Relaxed crystal structures

Ca3Pd4As4 (Pmmm), relaxed in r2SCAN:
{"group": "Pmmm", "cell": {"a": 4.089, "b": 4.269, "c": 12.634}, "sites": [["Ca", "1a", 0, 0, 0], ["Ca", "2r", 0, 0.5, 0.2994], ["Pd", "1c", 0, 0, 0.5], ["Pd", "1h", 0.5, 0.5, 0.5], ["Pd", "2s", 0.5, 0, 0.1882], ["As", "2s", 0.5, 0, 0.3806], ["As", "2t", 0.5, 0.5, 0.0985]]}

K2PdAs2 (Cmcm), relaxed in r2SCAN:
{"group": "Cmcm", "cell": {"a": 10.175, "b": 8.251, "c": 6.393}, "sites": [["K", "8g", 0.2986, 0.0645, 0.25], ["Pd", "4c", 0, -0.0389, 0.25], ["As", "8f", 0, 0.2315, 0.0571]]}

K2PdAs2 (Cmcm), relaxed in r2SCAN:
{"group": "Cmcm", "cell": {"a": 6.511, "b": 14.432, "c": 6.002}, "sites": [["K", "4c", 0, 0.4197, 0.25], ["K", "4c", 0, 0.7946, 0.25], ["Pd", "4a", 0, 0, 0], ["As", "8g", 0.1849, 0.1119, 0.25]]}

CsKPdAs2 (Cmcm), relaxed in r2SCAN:
{"group": "Cmcm", "cell": {"a": 7.091, "b": 13.726, "c": 6.255}, "sites": [["Cs", "4c", 0, 0.4002, 0.25], ["K", "4c", 0, 0.7946, 0.25], ["Pd", "4a", 0, 0, 0], ["As", "8g", 0.1693, 0.1133, 0.25]]}

KNaPdAs2 (Cmcm), relaxed in r2SCAN:
{"group": "Cmcm", "cell": {"a": 6.485, "b": 12.784, "c": 5.928}, "sites": [["K", "4c", 0, 0.401, 0.25], ["Na", "4c", 0, 0.799, 0.25], ["Pd", "4a", 0, 0, 0], ["As", "8g", 0.1859, 0.1267, 0.25]]}

BaPdAs2 (Cmcm), relaxed in r2SCAN:
{"group": "Cmcm", "cell": {"a": 5.763, "b": 12.794, "c": 6.164}, "sites": [["Ba", "4c", 0, 0.3704, 0.25], ["Pd", "4a", 0, 0, 0], ["As", "8g", 0.2102, 0.1202, 0.25]]}

KBaPdAs (Pnma), relaxed in r2SCAN:
{"group": "Pbnm", "cell": {"a": 9.772, "b": 7.632, "c": 6.047}, "sites": [["K", "4c", 0.2919, 0.1278, 0.25], ["Ba", "4c", 0.64, 0.174, 0.25], ["Pd", "4a", 0, 0, 0], ["As", "4c", 0.9724, 0.2657, 0.25]]}
